Relaxed structures: Pm-3m TmAu(100) on P63/mmc YSF(10-10)

11 cells of TmAu(100) on 2 of YSF(10-10), with [021] along [1-210]; the film is strained by +3.5% and −4.0% in the plane and +0.3% along its normal. The learned potential PET-MAD placed the film on the substrate, for up to three pairs of terminations. DFT then relaxed up to 6 Å on each side of the interface, with the rest of the substrate held and the rest of the film rigid, and the same atoms of each slab alone.

The interface (44 Au, 48 F, 48 S, 44 Tm and 48 Y atoms), relaxed in r2SCAN+rVV10:
232
Lattice="-8.0533 0 0 -4.0266 -16.708 0 0 0 50.4" pbc="T T F"
F -10.072 -12.333 7.555
F -6.045 -12.333 7.555
S -8.052 -15.241 8.111
S -4.025 -15.241 8.111
S -8.05 -9.74 8.415
S -4.023 -9.74 8.415
Y -8.061 -12.564 8.465
Y -4.034 -12.564 8.465
Y -10.066 -16.017 9.634
Y -6.039 -16.017 9.634
Y -10.064 -8.51 9.614
Y -6.038 -8.51 9.614
F -6.04 -4.144 9.664
F -2.013 -4.144 9.664
F -10.063 -13.456 9.815
F -6.037 -13.456 9.815
S -8.049 -1.184 10.54
S -4.023 -1.184 10.54
F -8.051 -12.156 10.629
F -4.024 -12.156 10.629
S -8.053 -6.835 10.64
S -4.027 -6.835 10.64
Y -8.054 -3.995 10.797
Y -4.027 -3.995 10.797
Y -10.068 -12.523 11.919
Y -6.041 -12.523 11.919
S -10.065 -9.774 11.957
S -6.038 -9.774 11.957
F -6.036 -3.629 12.01
F -2.009 -3.629 12.01
S -10.067 -15.209 12.186
S -6.04 -15.209 12.186
F -8.055 -12.586 12.991
F -4.028 -12.586 12.991
Y -8.051 -8.267 13.031
Y -4.025 -8.267 13.031
F -8.051 -4.509 13.005
F -4.024 -4.509 13.005
Y -8.053 -0.066 13.044
Y -4.026 -0.066 13.044
F -10.067 -12.531 14.226
F -6.04 -12.531 14.226
S -6.04 -6.912 14.226
S -2.013 -6.912 14.226
Y -6.04 -4.177 14.226
Y -2.013 -4.177 14.226
S -6.04 -1.442 14.226
S -2.013 -1.442 14.226
S -8.053 -15.266 15.389
S -4.027 -15.266 15.389
Y -8.053 -12.531 15.389
Y -4.027 -12.531 15.389
S -8.053 -9.796 15.389
S -4.027 -9.796 15.389
F -8.053 -4.177 15.389
F -4.027 -4.177 15.389
F -10.067 -12.531 16.551
F -6.04 -12.531 16.551
Y -6.04 -8.354 16.551
Y -2.013 -8.354 16.551
F -6.04 -4.177 16.551
F -2.013 -4.177 16.551
Y -6.04 0 16.551
Y -2.013 0 16.551
F -8.053 -12.531 17.713
F -4.027 -12.531 17.713
S -8.053 -6.912 17.713
S -4.027 -6.912 17.713
Y -8.053 -4.177 17.713
Y -4.027 -4.177 17.713
S -8.053 -1.442 17.713
S -4.027 -1.442 17.713
S -10.067 -15.266 18.876
S -6.04 -15.266 18.876
Y -10.067 -12.531 18.876
Y -6.04 -12.531 18.876
S -10.067 -9.796 18.876
S -6.04 -9.796 18.876
F -6.04 -4.177 18.876
F -2.013 -4.177 18.876
F -8.053 -12.531 20.038
F -4.027 -12.531 20.038
Y -8.053 -8.354 20.038
Y -4.027 -8.354 20.038
F -8.053 -4.177 20.038
F -4.027 -4.177 20.038
Y -4.027 0 20.038
Y 0 0 20.038
F -10.067 -12.531 21.201
F -6.04 -12.531 21.201
S -6.04 -6.912 21.201
S -2.013 -6.912 21.201
Y -6.04 -4.177 21.201
Y -2.013 -4.177 21.201
S -6.04 -1.442 21.201
S -2.013 -1.442 21.201
S -8.053 -15.266 22.363
S -4.027 -15.266 22.363
Y -8.053 -12.531 22.363
Y -4.027 -12.531 22.363
S -8.053 -9.796 22.363
S -4.027 -9.796 22.363
F -8.053 -4.177 22.363
F -4.027 -4.177 22.363
F -6.047 -3.808 23.479
F -2.016 -3.819 23.49
Y -10.065 -8.366 23.63
Y -6.028 -8.337 23.604
Y -6.066 -0.019 23.589
Y -2.02 -0.015 23.597
F -10.351 -12.513 23.776
F -5.712 -12.528 23.78
Y -8.078 -4.165 24.534
Y -4.026 -4.171 24.542
F -8.025 -12.534 24.722
S -8.047 -6.895 24.756
S -4.019 -6.92 24.789
S -8.076 -1.402 24.841
S -4.049 -1.417 24.771
F -6.044 -4.613 25.646
F -2.057 -4.628 25.691
S -10.139 -15.22 25.879
S -6.15 -15.226 25.887
S -6.013 -9.801 25.88
Y -6.104 -12.509 26.008
F -3.971 -12.497 26.028
S -10.005 -9.786 25.977
Y -9.882 -12.511 26.052
F -8.103 -3.82 26.749
F -4.04 -3.672 26.754
Y -8.19 -16.644 27.131
Y -4.113 -16.57 27.203
Y -4.032 -8.393 27.217
Y -7.949 -8.333 27.202
F -7.917 -12.356 27.326
Y -6.071 -4.071 27.707
Y -2.052 -4.069 27.814
F -10.147 -12.881 28.321
S -6 -6.666 28.343
S -1.931 -6.791 28.403
S -6.133 -1.493 28.364
S -2.183 -1.394 28.477
F -4.174 -4.283 29.015
F -7.963 -3.842 29.074
Tm -8.177 -12.332 29.607
Tm -3.345 -13.757 29.941
Tm -6.516 -15.722 30.219
Tm -8.089 -5.728 30.212
Tm -9.669 -8.982 30.294
Tm -3.742 -6.134 30.292
Tm -4.694 -10.837 30.401
Tm -4.056 -2.524 30.367
Tm -8.534 -2.117 30.432
Tm -9.942 -16.567 30.495
Tm -6.327 -8.29 30.472
Au -8.811 -14.281 31.62
Au -5.906 -13.2 31.578
Au -10.257 -11.558 31.625
Au -7.399 -10.494 31.73
Au -2.091 -4.164 31.677
Au -4.285 -16.051 32.012
Au -3.906 -8.506 32.126
Au -5.624 -5.242 32.127
Au -6.498 -2.308 32.245
Au -8.948 -7.096 32.397
Au -3.592 -0.688 32.373
Tm -3.356 -13.654 33.553
Tm -5.001 -10.759 33.739
Tm -6.419 -7.67 33.74
Tm -7.915 -4.595 33.708
Tm -6.589 -15.16 33.758
Tm -8.165 -12.338 33.753
Tm -9.659 -9.423 33.771
Tm -3.143 -6.197 33.8
Tm -4.371 -3.165 33.83
Tm -1.184 -1.572 33.759
Tm -9.994 -16.706 33.87
Au -4.337 -16.039 35.531
Au -9.096 -14.52 35.531
Au -5.801 -13.001 35.531
Au -10.56 -11.482 35.531
Au -7.265 -9.963 35.531
Au -3.971 -8.444 35.531
Au -8.73 -6.926 35.531
Au -5.435 -5.407 35.531
Au -2.14 -3.888 35.531
Au -6.899 -2.369 35.531
Au -3.605 -0.85 35.531
Tm -6.716 -15.28 37.291
Tm -3.422 -13.761 37.291
Tm -8.181 -12.242 37.291
Tm -4.886 -10.723 37.291
Tm -9.645 -9.204 37.291
Tm -6.35 -7.685 37.291
Tm -3.056 -6.166 37.291
Tm -7.814 -4.647 37.291
Tm -4.52 -3.128 37.291
Tm -1.225 -1.609 37.291
Tm -5.984 -0.09 37.291
Au -4.338 -16.036 39.094
Au -9.097 -14.518 39.094
Au -5.803 -12.999 39.094
Au -10.562 -11.48 39.094
Au -7.267 -9.961 39.094
Au -3.973 -8.442 39.094
Au -8.731 -6.923 39.094
Au -5.437 -5.404 39.094
Au -2.142 -3.885 39.094
Au -6.901 -2.366 39.094
Au -3.606 -0.847 39.094
Tm -6.721 -15.284 40.951
Tm -3.427 -13.765 40.951
Tm -8.185 -12.246 40.951
Tm -4.891 -10.727 40.951
Tm -9.65 -9.209 40.951
Tm -6.355 -7.69 40.951
Tm -3.061 -6.171 40.951
Tm -7.819 -4.652 40.951
Tm -4.525 -3.133 40.951
Tm -1.23 -1.614 40.951
Tm -5.989 -0.095 40.951
Au -4.345 -16.04 42.572
Au -9.104 -14.521 42.572
Au -5.809 -13.002 42.572
Au -10.568 -11.484 42.572
Au -7.273 -9.965 42.572
Au -3.979 -8.446 42.572
Au -8.738 -6.927 42.572
Au -5.443 -5.408 42.572
Au -2.149 -3.889 42.572
Au -6.907 -2.37 42.572
Au -3.613 -0.851 42.572

The strained slab of Pm-3m TmAu(100) alone (44 Au and 44 Tm atoms), relaxed in r2SCAN+rVV10:
88
Lattice="-8.0533 0 0 -4.0266 -16.708 0 0 0 25.6" pbc="T T F"
Tm -6.732 -15.318 6.826
Tm -8.187 -12.262 6.815
Tm -9.656 -9.211 6.821
Tm -3.072 -6.162 6.841
Tm -3.439 -13.775 6.918
Tm -4.897 -10.748 6.93
Tm -6.359 -7.724 6.915
Tm -7.825 -4.697 6.884
Tm -4.539 -3.12 6.87
Tm -1.231 -1.656 6.854
Tm -6.005 -0.092 6.912
Au -10.511 -11.482 8.345
Au -4.398 -16.075 8.36
Au -9.06 -14.515 8.354
Au -5.869 -13.049 8.356
Au -7.334 -10.005 8.364
Au -3.931 -8.442 8.352
Au -8.782 -6.96 8.363
Au -5.423 -5.415 8.356
Au -2.162 -3.909 8.364
Au -6.925 -2.401 8.364
Au -3.587 -0.862 8.355
Tm -6.731 -15.303 10.278
Tm -3.433 -13.782 10.27
Tm -8.193 -12.264 10.279
Tm -4.898 -10.746 10.272
Tm -9.66 -9.228 10.279
Tm -6.363 -7.71 10.273
Tm -3.07 -6.188 10.278
Tm -7.827 -4.673 10.275
Tm -4.532 -3.148 10.275
Tm -1.237 -1.633 10.277
Tm -5.996 -0.11 10.274
Au -4.35 -16.062 12.022
Au -9.109 -14.543 12.022
Au -5.814 -13.025 12.022
Au -10.573 -11.506 12.022
Au -7.279 -9.987 12.022
Au -3.984 -8.468 12.022
Au -8.743 -6.949 12.022
Au -5.448 -5.43 12.022
Au -2.154 -3.911 12.022
Au -6.912 -2.392 12.022
Au -3.618 -0.873 12.022
Tm -6.729 -15.303 13.783
Tm -3.435 -13.784 13.783
Tm -8.194 -12.265 13.783
Tm -4.899 -10.746 13.783
Tm -9.658 -9.227 13.783
Tm -6.363 -7.708 13.783
Tm -3.069 -6.189 13.783
Tm -7.828 -4.671 13.783
Tm -4.533 -3.152 13.783
Tm -1.239 -1.633 13.783
Tm -5.997 -0.114 13.783
Au -4.352 -16.06 15.585
Au -9.111 -14.541 15.585
Au -5.816 -13.022 15.585
Au -10.575 -11.503 15.585
Au -7.28 -9.984 15.585
Au -3.986 -8.465 15.585
Au -8.744 -6.946 15.585
Au -5.45 -5.427 15.585
Au -2.155 -3.908 15.585
Au -6.914 -2.389 15.585
Au -3.62 -0.871 15.585
Tm -6.734 -15.307 17.442
Tm -3.44 -13.789 17.442
Tm -8.199 -12.27 17.442
Tm -4.904 -10.751 17.442
Tm -9.663 -9.232 17.442
Tm -6.368 -7.713 17.442
Tm -3.074 -6.194 17.442
Tm -7.832 -4.675 17.442
Tm -4.538 -3.156 17.442
Tm -1.244 -1.637 17.442
Tm -6.002 -0.118 17.442
Au -4.358 -16.064 19.064
Au -9.117 -14.545 19.064
Au -5.822 -13.026 19.064
Au -10.581 -11.507 19.064
Au -7.287 -9.988 19.064
Au -3.992 -8.469 19.064
Au -8.751 -6.95 19.064
Au -5.456 -5.431 19.064
Au -2.162 -3.912 19.064
Au -6.92 -2.393 19.064
Au -3.626 -0.875 19.064

The interface (44 Au, 48 F, 48 S, 44 Tm and 48 Y atoms), relaxed in r2SCAN+rVV10:
232
Lattice="-8.0533 0 0 -4.0266 -16.708 0 0 0 50.4" pbc="T T F"
F -10.072 -12.333 7.67
F -6.045 -12.333 7.67
S -8.052 -15.241 8.226
S -4.025 -15.241 8.226
S -8.05 -9.74 8.531
S -4.023 -9.74 8.531
Y -8.061 -12.564 8.58
Y -4.034 -12.564 8.58
Y -10.066 -16.017 9.75
Y -6.039 -16.017 9.75
Y -10.064 -8.51 9.73
Y -6.038 -8.51 9.73
F -6.04 -4.144 9.779
F -2.013 -4.144 9.779
F -10.063 -13.456 9.93
F -6.037 -13.456 9.93
F -8.051 -12.156 10.744
F -4.024 -12.156 10.744
S -8.049 -1.184 10.655
S -4.023 -1.184 10.655
S -8.053 -6.835 10.755
S -4.027 -6.835 10.755
Y -8.054 -3.995 10.913
Y -4.027 -3.995 10.913
Y -10.068 -12.523 12.035
Y -6.041 -12.523 12.035
S -10.065 -9.774 12.073
S -6.038 -9.774 12.073
F -6.036 -3.629 12.125
F -2.009 -3.629 12.125
S -10.067 -15.209 12.301
S -6.04 -15.209 12.301
F -8.055 -12.586 13.106
F -4.028 -12.586 13.106
Y -8.051 -8.267 13.146
Y -4.025 -8.267 13.146
F -8.051 -4.509 13.12
F -4.024 -4.509 13.12
Y -8.053 -0.066 13.16
Y -4.026 -0.066 13.16
F -10.067 -12.531 14.342
F -6.04 -12.531 14.342
S -6.04 -6.912 14.342
S -2.013 -6.912 14.342
Y -6.04 -4.177 14.342
Y -2.013 -4.177 14.342
S -6.04 -1.442 14.342
S -2.013 -1.442 14.342
S -8.053 -15.266 15.504
S -4.027 -15.266 15.504
Y -8.053 -12.531 15.504
Y -4.027 -12.531 15.504
S -8.053 -9.796 15.504
S -4.027 -9.796 15.504
F -8.053 -4.177 15.504
F -4.027 -4.177 15.504
F -10.067 -12.531 16.666
F -6.04 -12.531 16.666
Y -6.04 -8.354 16.666
Y -2.013 -8.354 16.666
F -6.04 -4.177 16.666
F -2.013 -4.177 16.666
Y -6.04 0 16.666
Y -2.013 0 16.666
F -8.053 -12.531 17.829
F -4.027 -12.531 17.829
S -8.053 -6.912 17.829
S -4.027 -6.912 17.829
Y -8.053 -4.177 17.829
Y -4.027 -4.177 17.829
S -8.053 -1.442 17.829
S -4.027 -1.442 17.829
S -10.067 -15.266 18.991
S -6.04 -15.266 18.991
Y -10.067 -12.531 18.991
Y -6.04 -12.531 18.991
S -10.067 -9.796 18.991
S -6.04 -9.796 18.991
F -6.04 -4.177 18.991
F -2.013 -4.177 18.991
F -8.053 -12.531 20.154
F -4.027 -12.531 20.154
Y -8.053 -8.354 20.154
Y -4.027 -8.354 20.154
F -8.053 -4.177 20.154
F -4.027 -4.177 20.154
Y -4.027 0 20.154
Y 0 0 20.154
F -10.067 -12.531 21.316
F -6.04 -12.531 21.316
S -6.04 -6.912 21.316
S -2.013 -6.912 21.316
Y -6.04 -4.177 21.316
Y -2.013 -4.177 21.316
S -6.04 -1.442 21.316
S -2.013 -1.442 21.316
S -8.053 -15.266 22.478
S -4.027 -15.266 22.478
Y -8.053 -12.531 22.478
Y -4.027 -12.531 22.478
S -8.053 -9.796 22.478
S -4.027 -9.796 22.478
F -8.053 -4.177 22.478
F -4.027 -4.177 22.478
F -6.051 -3.751 23.619
F -2 -3.801 23.591
Y -10.084 -16.665 23.689
Y -6.023 -16.661 23.675
F -10.051 -12.898 23.691
F -6.038 -12.884 23.692
Y -10.044 -8.362 23.712
Y -6.031 -8.356 23.698
F -4.013 -12.1 24.697
F -8.044 -12.037 24.698
S -4.005 -6.832 24.679
Y -8.048 -4.155 24.708
Y -4.019 -4.067 24.692
S -8.017 -6.944 24.848
S -4.019 -1.335 24.8
S -8.071 -1.362 24.942
F -5.952 -4.632 25.78
F -2.065 -4.451 25.797
Y -10.059 -12.45 25.911
Y -6.008 -12.445 25.915
S -9.993 -15.217 26.094
S -6.091 -15.215 26.06
S -10.212 -9.734 26.111
S -5.819 -9.704 26.097
F -4.011 -12.666 27.024
F -8.019 -12.476 27.039
F -7.997 -3.978 26.985
F -4.025 -3.304 26.965
Y -3.99 -0.074 27.21
Y -4.025 -16.512 27.288
Y -8.005 -8.715 27.294
Y -4.001 -7.82 27.267
F -4.109 -5.577 27.572
S -9.646 -6.805 27.891
Y -5.91 -4.229 27.911
Y -2.094 -4.185 27.953
S -6.144 -1.527 28.127
S -1.916 -1.411 28.452
S -6.368 -7.01 28.681
F -8.449 -4.274 29.404
Au -5.037 -15.544 30.087
Au -9.987 -14.34 30.076
Au -6.709 -12.8 30.052
Au -3.292 -11.168 30.089
Au -8.239 -9.917 30.107
Au -4.629 -0.374 30.216
Au -4.568 -8.31 30.273
Au -1.885 -6.877 30.326
Au -7.551 -1.826 30.289
Au -3.405 -3.77 30.514
Au -6.016 -5.048 30.666
Tm -2.141 -1.262 31.349
Tm -7.256 -7.556 31.381
Tm -8.748 -4.371 31.544
Tm -4.276 -13.407 31.644
Tm -5.786 -10.553 31.619
Tm -7.56 -14.965 31.704
Tm -9.055 -12.092 31.677
Tm -10.906 -16.354 31.873
Tm -2.456 -9.131 31.893
Tm -3.872 -6.019 32.103
Tm -5.484 -2.726 32.052
Au -9.32 -6.692 33.402
Au -5.32 -15.822 33.503
Au -8.034 -9.707 33.487
Au -5.081 -8.289 33.486
Au -2.93 -3.527 33.535
Au -8.09 -2.117 33.477
Au -10.003 -14.195 33.634
Au -6.702 -12.73 33.638
Au -6.53 -5.235 33.557
Au -4.423 -0.526 33.616
Au -3.467 -11.261 33.688
Tm -10.933 -16.539 35.302
Tm -7.639 -15.02 35.302
Tm -4.344 -13.501 35.302
Tm -9.103 -11.982 35.302
Tm -5.809 -10.463 35.302
Tm -2.514 -8.944 35.302
Tm -7.273 -7.426 35.302
Tm -3.978 -5.907 35.302
Tm -8.737 -4.388 35.302
Tm -5.443 -2.869 35.302
Tm -2.148 -1.35 35.302
Au -5.26 -15.78 37.062
Au -10.018 -14.261 37.062
Au -6.724 -12.742 37.062
Au -3.429 -11.223 37.062
Au -8.188 -9.704 37.062
Au -4.894 -8.185 37.062
Au -9.652 -6.666 37.062
Au -6.358 -5.147 37.062
Au -3.063 -3.628 37.062
Au -7.822 -2.109 37.062
Au -4.527 -0.591 37.062
Tm -10.932 -16.541 38.891
Tm -7.638 -15.022 38.891
Tm -4.343 -13.503 38.891
Tm -9.102 -11.984 38.891
Tm -5.807 -10.466 38.891
Tm -2.513 -8.947 38.891
Tm -7.272 -7.428 38.891
Tm -3.977 -5.909 38.891
Tm -8.736 -4.39 38.891
Tm -5.441 -2.871 38.891
Tm -2.147 -1.352 38.891
Au -5.264 -15.778 40.803
Au -10.022 -14.259 40.803
Au -6.728 -12.74 40.803
Au -3.433 -11.221 40.803
Au -8.192 -9.702 40.803
Au -4.898 -8.184 40.803
Au -9.656 -6.665 40.803
Au -6.362 -5.146 40.803
Au -3.067 -3.627 40.803
Au -7.826 -2.108 40.803
Au -4.532 -0.589 40.803
Tm -10.935 -16.539 42.478
Tm -7.64 -15.02 42.478
Tm -4.346 -13.501 42.478
Tm -9.104 -11.982 42.478
Tm -5.81 -10.463 42.478
Tm -2.515 -8.944 42.478
Tm -7.274 -7.426 42.478
Tm -3.98 -5.907 42.478
Tm -8.738 -4.388 42.478
Tm -5.444 -2.869 42.478
Tm -2.149 -1.35 42.478

The strained slab of Pm-3m TmAu(100) alone (44 Au and 44 Tm atoms), relaxed in r2SCAN+rVV10:
88
Lattice="-8.0533 0 0 -4.0266 -16.708 0 0 0 25.6" pbc="T T F"
Au -5.144 -15.724 6.764
Au -9.903 -14.205 6.764
Au -6.609 -12.686 6.764
Au -3.314 -11.167 6.764
Au -8.073 -9.648 6.764
Au -4.778 -8.129 6.764
Au -9.537 -6.611 6.764
Au -6.242 -5.092 6.764
Au -2.948 -3.573 6.764
Au -7.707 -2.054 6.764
Au -4.412 -0.535 6.764
Tm -10.818 -16.484 8.269
Tm -7.523 -14.965 8.269
Tm -4.229 -13.446 8.269
Tm -8.987 -11.927 8.269
Tm -5.693 -10.408 8.269
Tm -2.398 -8.889 8.269
Tm -7.157 -7.37 8.269
Tm -3.863 -5.851 8.269
Tm -8.621 -4.332 8.269
Tm -5.327 -2.813 8.269
Tm -2.032 -1.294 8.269
Au -5.143 -15.723 10.173
Au -9.902 -14.204 10.173
Au -6.607 -12.685 10.173
Au -3.312 -11.166 10.174
Au -8.071 -9.647 10.173
Au -4.777 -8.128 10.173
Au -9.536 -6.609 10.173
Au -6.241 -5.091 10.173
Au -2.946 -3.572 10.173
Au -7.705 -2.053 10.173
Au -4.411 -0.534 10.173
Tm -10.816 -16.483 11.852
Tm -7.521 -14.964 11.852
Tm -4.227 -13.445 11.852
Tm -8.986 -11.926 11.852
Tm -5.691 -10.407 11.852
Tm -2.397 -8.888 11.852
Tm -7.155 -7.369 11.852
Tm -3.861 -5.851 11.852
Tm -8.62 -4.332 11.852
Tm -5.325 -2.813 11.852
Tm -2.03 -1.294 11.852
Au -5.142 -15.723 13.612
Au -9.901 -14.204 13.612
Au -6.606 -12.686 13.612
Au -3.312 -11.167 13.612
Au -8.071 -9.648 13.612
Au -4.776 -8.129 13.612
Au -9.535 -6.61 13.612
Au -6.24 -5.091 13.612
Au -2.946 -3.572 13.612
Au -7.704 -2.053 13.612
Au -4.41 -0.534 13.612
Tm -10.815 -16.485 15.441
Tm -7.52 -14.966 15.441
Tm -4.226 -13.447 15.441
Tm -8.984 -11.928 15.441
Tm -5.69 -10.409 15.441
Tm -2.395 -8.89 15.441
Tm -7.154 -7.372 15.441
Tm -3.86 -5.853 15.441
Tm -8.618 -4.334 15.441
Tm -5.324 -2.815 15.441
Tm -2.029 -1.296 15.441
Au -5.146 -15.722 17.353
Au -9.905 -14.203 17.353
Au -6.61 -12.684 17.353
Au -3.316 -11.165 17.353
Au -8.075 -9.646 17.353
Au -4.78 -8.127 17.353
Au -9.539 -6.608 17.353
Au -6.244 -5.09 17.353
Au -2.95 -3.571 17.353
Au -7.709 -2.052 17.353
Au -4.414 -0.533 17.353
Tm -10.817 -16.483 19.028
Tm -7.523 -14.964 19.028
Tm -4.228 -13.445 19.028
Tm -8.987 -11.926 19.028
Tm -5.692 -10.407 19.028
Tm -2.398 -8.888 19.028
Tm -7.157 -7.369 19.028
Tm -3.862 -5.85 19.028
Tm -8.621 -4.332 19.028
Tm -5.326 -2.813 19.028
Tm -2.032 -1.294 19.028
